Relaxed point defects in KAu3S2 (P-3m1)

Each is one defect in a periodic cell, named by the atoms that it adds and removes. Nearby atoms may have rearranged, and its site needn't be the most stable one. Unless it was free, the lattice is the bulk crystal's, which may come from another functional.

P in place of one S atom (Au24K8PS15, atomic moments summing to 0.7 μB), relaxed in r2SCAN:
48
Lattice="0 0 -10.194 -6.0653 -10.5055 0 -12.1307 0 0" pbc="T T T"
K -6.033 -10.418 -10.171
K -15.176 -5.287 -10.184
K -9.055 -5.291 -10.187
S -9.104 -8.813 -9.229
S -15.069 -8.727 -9.217
S -12.071 -3.497 -9.216
S -6.113 -3.484 -9.152
Au -4.516 -7.789 -7.66
Au -5.852 -5.331 -7.658
Au -12.058 -5.243 -7.663
Au -13.607 -2.654 -7.666
Au -10.591 -2.587 -7.652
Au -3.007 -0.044 -7.659
Au -15.201 -10.418 -7.605
Au -10.545 -7.879 -7.648
Au -13.58 -7.849 -7.646
Au -7.595 -2.63 -7.575
Au -4.542 -2.641 -7.64
Au -7.548 -8.026 -7.542
S -12.053 -6.982 -6.099
P -6.072 -7.047 -6.073
S -2.992 -1.796 -6.109
S -9.118 -1.68 -6.076
K -12.123 -10.501 -5.091
K -9.091 -5.295 -5.082
K -3.047 -5.249 -5.115
K -0.072 -0.016 -5.1
S -15.183 -8.752 -4.153
S -9.179 -8.795 -4.075
S -12.142 -3.474 -4.091
S -6.098 -3.45 -4.117
Au -15.191 -10.478 -2.572
Au -13.697 -7.858 -2.584
Au -7.635 -7.885 -2.577
Au -4.591 -7.865 -2.636
Au -12.162 -5.232 -2.552
Au -6.103 -5.225 -2.595
Au -7.599 -2.574 -2.556
Au -10.685 -7.892 -2.539
Au -10.63 -2.601 -2.539
Au -4.577 -2.625 -2.54
Au -1.536 -2.628 -2.53
Au -3.077 -0.024 -2.513
S -6.094 -6.991 -1.067
S -12.2 -6.984 -1.01
S -3.059 -1.786 -0.971
S -9.114 -1.707 -0.999
K -12.119 -10.467 -0.001

P in place of one S atom (Au54K18PS35, charge -1), loosely relaxed in r2SCAN:
108
Lattice="9.098 -5.2527 -10.194 0 10.5055 -10.194 9.098 5.2527 10.194" pbc="T T T"
K 9.088 5.415 -15.365
S 9.101 1.768 -14.279
S 6.036 6.99 -14.252
S 12.171 6.993 -14.251
Au 9.101 0.002 -12.75
Au 7.578 2.621 -12.726
Au 10.625 2.622 -12.727
Au 6.036 5.239 -12.708
Au 12.165 5.241 -12.708
Au 4.516 7.863 -12.711
Au 7.571 7.878 -12.731
Au 10.634 7.876 -12.727
Au 13.688 7.864 -12.708
S 9.101 -1.747 -11.196
S 6.052 3.474 -11.175
S 12.151 3.476 -11.176
S 3.003 8.761 -11.172
S 9.102 8.754 -11.203
S 15.203 8.763 -11.172
K 9.099 5.198 -10.184
K 3.045 5.261 -10.185
K 15.154 5.261 -10.185
K 9.1 -5.083 -10.081
K 6.212 -0.081 -10.084
K 11.985 -0.081 -10.083
S 9.099 1.878 -9.263
S 6.061 7.005 -9.184
S 12.134 7.004 -9.184
Au 7.583 2.648 -7.664
Au 10.614 2.647 -7.662
Au 3.056 10.497 -7.652
Au 15.143 10.498 -7.652
Au 7.529 -2.661 -7.614
Au 10.67 -2.663 -7.615
Au 9.101 0.06 -7.615
Au 4.549 2.628 -7.643
Au 13.647 2.626 -7.641
Au 6.061 5.254 -7.634
Au 12.134 5.253 -7.633
Au 1.516 7.885 -7.638
Au 4.547 7.876 -7.628
Au 7.581 7.881 -7.641
Au 10.615 7.88 -7.641
Au 13.651 7.875 -7.63
Au 16.683 7.885 -7.64
Au 9.098 10.502 -7.647
P 9.1 -1.755 -6.19
S 6.066 3.494 -6.092
S 12.131 3.493 -6.091
S 3.026 8.757 -6.083
S 9.098 8.755 -6.092
S 15.172 8.756 -6.086
K 6.218 -0.068 -5.176
K 12 -0.094 -5.181
K 9.099 5.23 -5.103
K 3.042 5.259 -5.085
K 15.156 5.259 -5.085
K 6.048 10.519 -5.101
K 12.149 10.52 -5.102
S 3.044 1.747 -4.086
S 15.157 1.748 -4.087
S 9.102 1.788 -4.057
S 6.088 7.013 -4.096
S 12.115 7.014 -4.096
S 9.103 12.24 -4.096
Au 1.517 2.63 -2.556
Au 16.684 2.63 -2.555
Au 3.023 0.003 -2.531
Au 9.102 0.017 -2.531
Au 15.179 0.002 -2.534
Au 4.547 2.638 -2.534
Au 13.656 2.64 -2.534
Au 7.585 2.662 -2.513
Au 10.617 2.662 -2.511
Au 6.07 5.27 -2.535
Au 12.131 5.269 -2.536
Au 4.569 7.876 -2.539
Au 7.592 7.884 -2.533
Au 10.61 7.884 -2.533
Au 13.633 7.873 -2.535
Au 9.103 10.5 -2.534
Au 7.601 13.127 -2.537
Au 10.603 13.127 -2.533
S 6.049 3.528 -0.98
S 12.154 3.529 -0.979
S 9.101 8.757 -0.974
K 6.02 0.028 0.007
K 12.178 0.029 0.006
K 9.099 5.239 0.003
S 3.151 1.688 0.94
S 15.047 1.69 0.941
S 9.098 1.749 1.002
S 6.065 7.003 1.004
S 12.131 7.005 1.002
S 9.101 12.263 1.005
Au 4.587 2.608 2.531
Au 13.611 2.61 2.532
Au 7.582 7.882 2.549
Au 10.614 7.881 2.548
Au 9.101 10.509 2.549
Au 7.591 2.631 2.561
Au 10.605 2.631 2.561
Au 6.066 5.254 2.555
Au 12.13 5.256 2.553
S 6.07 3.51 4.108
S 12.127 3.511 4.107
S 9.098 8.758 4.098
K 9.1 5.241 5.114

P in place of one S atom (Au54K18PS35, charge +1), relaxed in r2SCAN:
108
Lattice="9.098 -5.2527 -10.194 0 10.5055 -10.194 9.098 5.2527 10.194" pbc="T T T"
K 9.03 5.1 -15.26
S 12.085 7.003 -14.379
S 9.089 1.718 -14.252
S 6.016 6.971 -14.251
Au 12.062 5.28 -12.785
Au 10.577 7.882 -12.828
Au 13.569 7.886 -12.789
Au 9.096 -0.021 -12.693
Au 7.58 2.6 -12.696
Au 10.596 2.626 -12.711
Au 6.048 5.229 -12.696
Au 4.508 7.857 -12.706
Au 7.553 7.859 -12.732
S 12.096 3.569 -11.19
S 2.986 8.744 -11.173
S 9.097 8.744 -11.225
S 15.073 8.721 -11.208
S 9.09 -1.771 -11.146
S 6.066 3.477 -11.149
K 9.074 5.29 -10.212
K 0.024 10.495 -10.208
S 12.087 7.014 -9.262
S 9.117 1.687 -9.167
S 6.001 7.023 -9.175
Au 9.52 -0.086 -7.663
Au 4.609 2.615 -7.68
Au 13.672 2.643 -7.669
Au 10.653 2.664 -7.712
Au 12.11 5.267 -7.708
Au 13.616 7.84 -7.696
Au 16.664 7.803 -7.671
Au 1.497 7.882 -7.671
Au 10.584 7.881 -7.699
Au 15.153 10.384 -7.672
Au 9.105 10.501 -7.656
Au 2.971 10.551 -7.666
Au 10.664 -2.648 -7.622
Au 7.645 2.578 -7.607
Au 6.043 5.266 -7.638
Au 4.502 7.948 -7.647
Au 7.548 7.879 -7.649
Au 7.724 -2.988 -7.543
P 9.083 -1.787 -6.142
S 6.109 3.496 -6.114
S 12.151 3.537 -6.137
S 15.135 8.639 -6.108
S 9.09 8.739 -6.12
S 2.965 8.812 -6.107
K 12.205 0.075 -5.065
K 3.021 5.245 -5.093
K 15.173 5.231 -5.081
K 9.103 5.27 -5.077
K 6.092 10.488 -5.105
K 12.117 10.483 -5.077
K 6.005 0.02 -5.004
S 3.02 1.747 -4.066
S 15.175 1.746 -4.076
S 9.12 1.766 -4.094
S 6.019 7.036 -4.08
S 12.119 7.003 -4.06
S 9.054 12.262 -4.083
Au 9.106 0.002 -2.561
Au 7.603 2.645 -2.551
Au 3.012 -0.008 -2.523
Au 15.135 -0.015 -2.538
Au 1.513 2.614 -2.502
Au 4.556 2.625 -2.543
Au 10.637 2.624 -2.539
Au 13.663 2.619 -2.518
Au 16.681 2.61 -2.51
Au 12.133 5.25 -2.513
Au 6.046 5.276 -2.544
Au 4.515 7.931 -2.536
Au 7.546 7.898 -2.53
Au 10.594 7.879 -2.525
Au 13.642 7.862 -2.507
Au 9.069 10.511 -2.531
Au 7.514 13.11 -2.546
Au 10.567 13.133 -2.53
S 6.081 3.515 -1.012
S 12.144 3.491 -0.973
S 9.074 8.757 -0.986
K 3.115 5.201 -0.06
K 6.064 0.006 -0.015
K 12.122 0.01 -0.014
K 9.108 5.246 -0.014
K 15.139 5.227 -0.034
K 6.078 10.501 -0.008
K 12.13 10.498 -0.004
S 3.104 1.739 0.915
S 15.196 1.646 1
S 9.118 1.757 1.003
S 6.074 6.998 0.98
S 12.18 6.975 0.991
S 9.103 12.233 0.969
Au 4.56 2.631 2.51
Au 7.581 2.614 2.536
Au 10.653 2.617 2.538
Au 12.199 5.215 2.523
Au 6.083 5.251 2.529
Au 10.66 7.847 2.533
Au 7.606 7.871 2.514
Au 9.126 10.48 2.517
Au 13.752 2.591 2.567
S 6.061 3.5 4.077
S 12.199 3.464 4.072
S 9.131 8.727 4.063
K 9.107 5.26 5.105
